Relaxed structures: Im-3m Nb(110) on P-62m CaAgAs(10-10)

12 cells of Nb(110) on 3 of CaAgAs(10-10), with [1-11] along [1-213]; the film is strained by +2.2% and −2.4% in the plane and +0.3% along its normal. The learned potential PET-MAD placed the film on the substrate, for up to three pairs of terminations. DFT then relaxed up to 6 Å on each side of the interface, with the rest of the substrate held and the rest of the film rigid, and the same atoms of each slab alone.

The interface (Ag36As36Ca36Nb60), relaxed in r2SCAN+rVV10:
168
Lattice="4.2642 7.1804 0 -8.5283 7.1804 0 0 0 48" pbc="T T F"
As 0.001 0.005 6.779
As -4.264 7.186 6.779
As 0.001 7.186 6.779
Ca -0.001 2.899 6.866
Ca -4.265 10.079 6.866
Ca -0.001 10.079 6.866
Ag -6.397 5.588 7.035
Ag -2.132 5.588 7.035
Ag 2.132 5.588 7.035
Ag -6.401 8.082 8.328
Ag -2.137 8.082 8.328
Ag 2.127 8.082 8.328
As -2.132 3.571 8.78
As -6.396 10.751 8.78
As -2.132 10.751 8.78
Ca -4.265 5.732 9.38
Ca -0.001 5.732 9.38
Ca -4.265 12.912 9.38
Ca -0.001 2.072 10.423
Ca -4.265 9.253 10.423
Ca -0.001 9.253 10.423
As -6.397 7.178 10.944
As -2.133 7.178 10.944
As 2.131 7.178 10.944
Ag -2.132 4.486 11.432
Ag 2.132 4.486 11.432
Ag -2.132 11.666 11.432
Ag -2.132 1.798 12.984
As -4.264 3.59 12.984
As 0 3.59 12.984
Ca -4.264 6.562 12.984
Ca 0 6.562 12.984
Ag -6.396 8.979 12.984
Ag -2.132 8.979 12.984
As -4.264 10.771 12.984
Ca -4.264 13.742 12.984
Ag -2.132 4.486 14.536
Ag 2.132 4.486 14.536
Ag -2.132 11.666 14.536
As -6.396 7.18 15.057
As -2.132 7.18 15.057
As 2.132 7.18 15.057
Ca 0 2.104 15.557
Ca -4.264 9.285 15.557
Ca 0 9.285 15.557
Ca -4.264 5.695 16.629
Ca 0 5.695 16.629
Ca -4.264 12.875 16.629
As -2.132 3.59 17.129
As 2.132 3.59 17.129
As -2.132 10.771 17.129
Ag -6.396 8.076 17.65
Ag -2.132 8.076 17.65
Ag 2.132 8.076 17.65
As 0 0 19.202
Ca 0 2.971 19.202
Ag -6.396 5.388 19.202
Ag -2.132 5.388 19.202
Ag 2.132 5.388 19.202
As -4.264 7.18 19.202
As 0 7.18 19.202
Ca -4.264 10.152 19.202
Ca 0 10.152 19.202
Ag -6.396 8.076 20.754
Ag -2.132 8.076 20.754
Ag 2.132 8.076 20.754
As -2.132 3.59 21.275
As 2.132 3.59 21.275
As -2.132 10.771 21.275
Ca -4.264 5.695 21.776
Ca 0 5.695 21.776
Ca -4.264 12.875 21.776
Ca 0 2.104 22.847
Ca -4.264 9.285 22.847
Ca 0 9.285 22.847
As -6.396 7.18 23.348
As -2.132 7.18 23.348
As 2.132 7.18 23.348
Ag -2.132 4.486 23.869
Ag 2.132 4.486 23.869
Ag -2.132 11.666 23.869
Ag -2.127 1.853 25.39
As 0.05 3.591 25.445
Ca -4.276 6.511 25.392
Ca 0.014 6.577 25.395
Ag -6.386 8.969 25.397
Ag -2.157 8.984 25.405
As -4.293 10.76 25.436
Ca -4.279 13.744 25.394
As -0.028 10.743 25.49
Ag -2.085 4.439 26.946
Ag 2.175 4.528 26.974
Ag -2.222 11.596 27.021
As -2.155 7.109 27.332
As -6.411 7.088 27.367
As 2.151 7.284 27.409
Ca -4.329 9.212 28.047
Ca 0.142 2.107 28.069
Ca -0.192 9.261 28.106
Ca -4.259 5.463 29.049
Ca 0.173 5.785 29.023
Ca -4.367 13.006 29.096
As -1.807 3.773 29.657
As -2.494 10.589 29.743
Ag -6.171 7.67 29.846
Ag 1.99 8.297 29.841
As 2.145 3.615 29.93
Ag -2.156 7.576 29.85
Nb -0.116 2.646 31.756
Nb -2.983 3.128 31.916
Nb -1.592 5.59 31.899
Nb -4.351 11.53 31.892
Nb 1.314 5.072 32.02
Nb -0.089 7.873 32.023
Nb -1.41 11.15 32.016
Nb -4.387 6.365 32.126
Nb -3.019 8.757 32.068
Nb -5.84 9.223 32.065
Nb -7.233 6.733 32.227
Nb 2.827 7.291 32.209
Nb 0.597 1.163 34.345
Nb 1.984 3.527 34.32
Nb -0.852 4.088 34.256
Nb -3.643 4.705 34.332
Nb -2.247 7.118 34.328
Nb 2.024 8.88 34.321
Nb -0.79 9.485 34.311
Nb -3.655 10.127 34.33
Nb 3.422 5.85 34.386
Nb 0.551 6.491 34.352
Nb -5.079 7.725 34.386
Nb -2.215 12.482 34.407
Nb -0.117 2.61 36.659
Nb -2.96 3.208 36.659
Nb 1.304 5.003 36.659
Nb -1.538 5.601 36.659
Nb -4.381 6.2 36.659
Nb -7.224 6.798 36.659
Nb 2.726 7.397 36.659
Nb -0.117 7.995 36.659
Nb -2.96 8.593 36.659
Nb -5.803 9.192 36.659
Nb -1.538 10.987 36.659
Nb -4.381 11.585 36.659
Nb 0.596 1.114 39.008
Nb 2.018 3.507 39.008
Nb -0.825 4.106 39.008
Nb -3.668 4.704 39.008
Nb 3.439 5.901 39.008
Nb 0.596 6.499 39.008
Nb -2.247 7.098 39.008
Nb -5.09 7.696 39.008
Nb 2.018 8.893 39.008
Nb -0.825 9.491 39.008
Nb -3.668 10.089 39.008
Nb -2.247 12.483 39.008
Nb -0.115 2.607 41.24
Nb -2.957 3.206 41.24
Nb 1.307 5.001 41.24
Nb -1.536 5.599 41.24
Nb -4.379 6.198 41.24
Nb -7.222 6.796 41.24
Nb 2.728 7.394 41.24
Nb -0.115 7.993 41.24
Nb -2.957 8.591 41.24
Nb -5.8 9.19 41.24
Nb -1.536 10.985 41.24
Nb -4.379 11.583 41.24

The strained slab of Im-3m Nb(110) alone (Nb60), relaxed in r2SCAN+rVV10:
60
Lattice="4.2642 7.1804 0 -8.5283 7.1804 0 0 0 22.4" pbc="T T F"
Nb -0.129 2.617 6.574
Nb -2.972 3.215 6.574
Nb 1.292 5.01 6.574
Nb -1.551 5.609 6.574
Nb -4.393 6.207 6.574
Nb -7.236 6.805 6.574
Nb 2.714 7.404 6.574
Nb -0.129 8.002 6.574
Nb -2.972 8.6 6.574
Nb -5.815 9.199 6.574
Nb -1.55 10.994 6.574
Nb -4.393 11.592 6.574
Nb 0.581 1.121 8.85
Nb 2.002 3.514 8.85
Nb -0.84 4.113 8.85
Nb -3.683 4.711 8.85
Nb 3.424 5.908 8.85
Nb 0.581 6.506 8.85
Nb -2.262 7.104 8.85
Nb -5.105 7.703 8.85
Nb 2.002 8.9 8.85
Nb -0.84 9.498 8.85
Nb -3.683 10.096 8.85
Nb -2.262 12.49 8.85
Nb -0.129 2.617 11.198
Nb -2.972 3.216 11.198
Nb 1.292 5.011 11.198
Nb -1.551 5.609 11.198
Nb -4.394 6.207 11.198
Nb -7.236 6.806 11.198
Nb 2.713 7.404 11.198
Nb -0.129 8.003 11.198
Nb -2.972 8.601 11.198
Nb -5.815 9.199 11.198
Nb -1.551 10.995 11.198
Nb -4.394 11.593 11.198
Nb 0.584 1.122 13.548
Nb 2.005 3.515 13.548
Nb -0.838 4.114 13.548
Nb -3.681 4.712 13.548
Nb 3.426 5.909 13.548
Nb 0.584 6.507 13.548
Nb -2.259 7.105 13.548
Nb -5.102 7.704 13.548
Nb 2.005 8.9 13.548
Nb -0.838 9.499 13.548
Nb -3.681 10.097 13.548
Nb -2.259 12.491 13.548
Nb -0.127 2.615 15.779
Nb -2.97 3.214 15.779
Nb 1.294 5.009 15.779
Nb -1.548 5.607 15.779
Nb -4.391 6.205 15.779
Nb -7.234 6.804 15.779
Nb 2.716 7.402 15.779
Nb -0.127 8 15.779
Nb -2.97 8.599 15.779
Nb -5.813 9.197 15.779
Nb -1.548 10.992 15.779
Nb -4.391 11.591 15.779

The interface (Ag36As36Ca36Nb60), relaxed in r2SCAN+rVV10:
168
Lattice="4.2642 7.1804 0 -8.5283 7.1804 0 0 0 48" pbc="T T F"
Ag -6.4 8.409 6.671
Ag -2.136 8.409 6.671
Ag 2.128 8.409 6.671
As -2.13 3.754 6.899
As 2.134 3.754 6.899
As -2.13 10.934 6.899
Ca -4.262 5.638 7.267
Ca 0.002 5.638 7.267
Ca -4.262 12.818 7.267
Ca -0.003 2.271 8.497
Ca -4.267 9.451 8.497
Ca -0.003 9.451 8.497
As -6.397 7.157 8.942
As -2.133 7.157 8.942
As 2.131 7.157 8.942
Ag -2.136 4.495 9.494
Ag 2.128 4.495 9.494
Ag -2.136 11.676 9.494
Ag -2.131 1.818 11.02
Ca -4.265 6.577 11
Ca -0.001 6.577 11
Ag -6.395 8.998 11.02
Ag -2.131 8.998 11.02
Ca -4.265 13.757 11
As -4.265 3.614 11.076
As 0 3.614 11.076
As -4.265 10.794 11.076
Ag -2.132 4.486 12.55
Ag 2.132 4.486 12.55
Ag -2.132 11.666 12.55
As -6.396 7.18 13.071
As -2.132 7.18 13.071
As 2.132 7.18 13.071
Ca 0 2.104 13.572
Ca -4.264 9.285 13.572
Ca 0 9.285 13.572
Ca -4.264 5.695 14.643
Ca 0 5.695 14.643
Ca -4.264 12.875 14.643
As -2.132 3.59 15.144
As 2.132 3.59 15.144
As -2.132 10.771 15.144
Ag -6.396 8.076 15.665
Ag -2.132 8.076 15.665
Ag 2.132 8.076 15.665
As 0 0 17.217
Ca 0 2.971 17.217
Ag -6.396 5.388 17.217
Ag -2.132 5.388 17.217
Ag 2.132 5.388 17.217
As -4.264 7.18 17.217
As 0 7.18 17.217
Ca -4.264 10.152 17.217
Ca 0 10.152 17.217
Ag -6.396 8.076 18.769
Ag -2.132 8.076 18.769
Ag 2.132 8.076 18.769
As -2.132 3.59 19.29
As 2.132 3.59 19.29
As -2.132 10.771 19.29
Ca -4.264 5.695 19.79
Ca 0 5.695 19.79
Ca -4.264 12.875 19.79
Ca 0 2.104 20.862
Ca -4.264 9.285 20.862
Ca 0 9.285 20.862
As -6.396 7.18 21.362
As -2.132 7.18 21.362
As 2.132 7.18 21.362
Ag -2.132 4.486 21.883
Ag 2.132 4.486 21.883
Ag -2.132 11.666 21.883
Ag -2.132 1.798 23.435
As -4.264 3.59 23.435
As 0 3.59 23.435
Ca -4.264 6.562 23.435
Ca 0 6.562 23.435
Ag -6.396 8.979 23.435
Ag -2.132 8.979 23.435
As -4.264 10.771 23.435
Ca -4.264 13.742 23.435
Ag -2.132 4.486 24.987
Ag 2.132 4.486 24.987
Ag -2.132 11.666 24.987
As 2.137 7.146 25.535
As -6.367 7.17 25.54
As -2.131 7.186 25.532
Ca 0.014 2.074 25.926
Ca -4.239 9.31 25.986
Ca -0.006 9.277 25.958
Ca -0.063 5.645 27.087
Ca -4.241 12.923 27.128
Ca -4.162 5.712 27.15
As -2.09 3.483 27.493
As 2.066 3.5 27.514
As -2.059 10.813 27.525
Ag 1.914 7.817 28.168
Ag -6.106 7.95 28.195
Ag -2.147 8.113 28.17
Ca -0.074 2.282 29.449
Ca 0.106 10.086 29.438
Ca -4.292 10.542 29.43
Ag 1.393 4.867 29.732
Ag -1.915 4.987 29.708
Ag -5.923 5.326 29.741
As -0.157 7.226 29.808
As -4.115 7.735 30.041
As -4.212 13.505 30.091
Nb -0.32 5.685 32.044
Nb -3.273 6.248 32.021
Nb -6.128 7.073 31.997
Nb -1.825 8.7 31.979
Nb 1.053 8.221 32.072
Nb -0.374 0.579 32.221
Nb -1.821 3.38 32.194
Nb 2.641 5.219 32.204
Nb -4.61 9.375 32.23
Nb -3.19 11.783 32.192
Nb 1.137 2.914 32.285
Nb -4.701 3.967 32.26
Nb -2.487 4.902 34.434
Nb -5.346 5.516 34.435
Nb 1.771 6.711 34.437
Nb -1.078 7.279 34.371
Nb -3.898 7.859 34.411
Nb -1.094 1.939 34.517
Nb 0.352 4.321 34.476
Nb -6.75 8.482 34.481
Nb 0.331 9.665 34.462
Nb -2.488 10.233 34.469
Nb -5.311 10.892 34.521
Nb -3.904 13.292 34.474
Nb -0.365 0.409 36.777
Nb 1.056 2.803 36.777
Nb -1.786 3.401 36.777
Nb -4.629 4 36.777
Nb 2.478 5.196 36.777
Nb -0.365 5.795 36.777
Nb -3.208 6.393 36.777
Nb -6.05 6.991 36.777
Nb 1.056 8.188 36.777
Nb -1.786 8.786 36.777
Nb -4.629 9.385 36.777
Nb -3.208 11.778 36.777
Nb -1.073 1.906 39.127
Nb 0.348 4.299 39.127
Nb -2.495 4.897 39.127
Nb -5.337 5.496 39.127
Nb 1.769 6.692 39.127
Nb -1.073 7.291 39.127
Nb -3.916 7.889 39.127
Nb -6.759 8.488 39.127
Nb 0.348 9.684 39.127
Nb -2.495 10.283 39.127
Nb -5.337 10.881 39.127
Nb -3.916 13.274 39.127
Nb -0.363 0.407 41.358
Nb 1.059 2.801 41.358
Nb -1.784 3.399 41.358
Nb -4.627 3.997 41.358
Nb 2.48 5.194 41.358
Nb -0.363 5.793 41.358
Nb -3.205 6.391 41.358
Nb -6.048 6.989 41.358
Nb 1.059 8.186 41.358
Nb -1.784 8.784 41.358
Nb -4.627 9.383 41.358
Nb -3.205 11.776 41.358

The interface (Ag36As36Ca36Nb60), relaxed in r2SCAN+rVV10:
168
Lattice="4.2642 7.1804 0 -8.5283 7.1804 0 0 0 48" pbc="T T F"
Ca -0.002 1.94 6.507
Ca -4.266 9.12 6.507
Ca -0.002 9.12 6.507
As -6.398 7.3 6.896
As -2.134 7.3 6.896
As 2.13 7.3 6.896
Ag -2.136 4.766 7.636
Ag 2.128 4.766 7.636
Ag -2.136 11.946 7.636
As -4.266 3.612 8.925
As -0.002 3.612 8.925
Ca -4.266 6.623 8.93
Ca -0.002 6.623 8.93
As -4.266 10.793 8.925
Ca -4.266 13.804 8.93
Ag -2.133 1.836 9.003
Ag -6.397 9.016 9.003
Ag -2.133 9.016 9.003
Ag -2.132 4.492 10.545
Ag 2.132 4.492 10.545
Ag -2.132 11.672 10.545
As -6.398 7.19 11.066
As -2.133 7.19 11.066
As 2.131 7.19 11.066
Ca 0 2.104 11.533
Ca -4.264 9.285 11.533
Ca 0 9.285 11.533
Ca -4.264 5.695 12.605
Ca 0 5.695 12.605
Ca -4.264 12.875 12.605
As -2.132 3.59 13.106
As 2.132 3.59 13.106
As -2.132 10.771 13.106
Ag -6.396 8.076 13.627
Ag -2.132 8.076 13.627
Ag 2.132 8.076 13.627
As 0 0 15.178
Ca 0 2.971 15.178
Ag -6.396 5.388 15.178
Ag -2.132 5.388 15.178
Ag 2.132 5.388 15.178
As -4.264 7.18 15.178
As 0 7.18 15.178
Ca -4.264 10.152 15.178
Ca 0 10.152 15.178
Ag -6.396 8.076 16.73
Ag -2.132 8.076 16.73
Ag 2.132 8.076 16.73
As -2.132 3.59 17.251
As 2.132 3.59 17.251
As -2.132 10.771 17.251
Ca -4.264 5.695 17.752
Ca 0 5.695 17.752
Ca -4.264 12.875 17.752
Ca 0 2.104 18.823
Ca -4.264 9.285 18.823
Ca 0 9.285 18.823
As -6.396 7.18 19.324
As -2.132 7.18 19.324
As 2.132 7.18 19.324
Ag -2.132 4.486 19.845
Ag 2.132 4.486 19.845
Ag -2.132 11.666 19.845
Ag -2.132 1.798 21.397
As -4.264 3.59 21.397
As 0 3.59 21.397
Ca -4.264 6.562 21.397
Ca 0 6.562 21.397
Ag -6.396 8.979 21.397
Ag -2.132 8.979 21.397
As -4.264 10.771 21.397
Ca -4.264 13.742 21.397
Ag -2.132 4.486 22.948
Ag 2.132 4.486 22.948
Ag -2.132 11.666 22.948
As -6.396 7.18 23.47
As -2.132 7.18 23.47
As 2.132 7.18 23.47
Ca 0 2.104 23.97
Ca -4.264 9.285 23.97
Ca 0 9.285 23.97
Ca -4.244 5.686 25.008
Ca -0.026 5.723 25.039
Ca -4.22 12.858 24.984
As 2.093 3.541 25.517
As -2.104 3.603 25.584
As -2.127 10.769 25.601
Ag -6.388 8.022 26.03
Ag 2.106 8.136 26.013
Ag -2.12 8.105 26.071
Ag 2.196 5.53 27.228
As -0.012 0.023 27.509
As -4.254 7.128 27.512
Ca -4.389 10.017 27.498
Ag -6.357 5.45 27.566
Ag -1.999 5.492 27.579
As 0.018 7.387 27.579
Ca -0.013 2.89 27.65
Ca 0.117 10.454 27.802
Ca -2.422 7.925 29.592
Ca 0.74 5.467 29.737
Ca -4.214 12.506 29.721
Ag -6.256 7.467 29.755
Ag -0.837 0.922 29.954
As -1.849 3.966 29.996
Ag 0.634 8.441 30.008
As -1.61 11.219 30.144
As -5.54 9.979 30.281
Nb -3.422 5.169 32.072
Nb 0.998 1.708 32.177
Nb -1.931 2.225 32.203
Nb -6.21 5.803 32.215
Nb -0.536 9.925 32.216
Nb -3.338 10.49 32.185
Nb -4.776 8.136 32.264
Nb 2.34 4.159 32.39
Nb -0.565 4.621 32.357
Nb 3.779 6.511 32.457
Nb 0.934 6.99 32.457
Nb -1.96 7.551 32.541
Nb 0.206 3.109 34.612
Nb -2.671 3.724 34.56
Nb -4.109 6.664 34.602
Nb -6.888 7.316 34.595
Nb 3.08 7.926 34.621
Nb 0.218 8.515 34.616
Nb -2.663 9.106 34.622
Nb -5.49 9.678 34.6
Nb -1.22 11.476 34.562
Nb -4.029 12.066 34.627
Nb 1.625 5.508 34.691
Nb -1.258 6.083 34.655
Nb 0.904 1.61 36.932
Nb -1.938 2.208 36.932
Nb 2.326 4.003 36.932
Nb -0.517 4.602 36.932
Nb -3.36 5.2 36.932
Nb -6.202 5.798 36.932
Nb 3.747 6.397 36.932
Nb 0.904 6.995 36.932
Nb -1.938 7.594 36.932
Nb -4.781 8.192 36.932
Nb -0.517 9.987 36.932
Nb -3.36 10.585 36.932
Nb 0.196 3.106 39.282
Nb -2.647 3.704 39.282
Nb 1.617 5.5 39.282
Nb -1.225 6.098 39.282
Nb -4.068 6.696 39.282
Nb -6.911 7.295 39.282
Nb 3.039 7.893 39.282
Nb 0.196 8.491 39.282
Nb -2.647 9.09 39.282
Nb -5.489 9.688 39.282
Nb -1.225 11.483 39.282
Nb -4.068 12.082 39.282
Nb 0.907 1.608 41.514
Nb -1.936 2.206 41.514
Nb 2.328 4.001 41.514
Nb -0.515 4.599 41.514
Nb -3.357 5.198 41.514
Nb -6.2 5.796 41.514
Nb 3.75 6.395 41.514
Nb 0.907 6.993 41.514
Nb -1.936 7.591 41.514
Nb -4.779 8.19 41.514
Nb -0.515 9.985 41.514
Nb -3.357 10.583 41.514
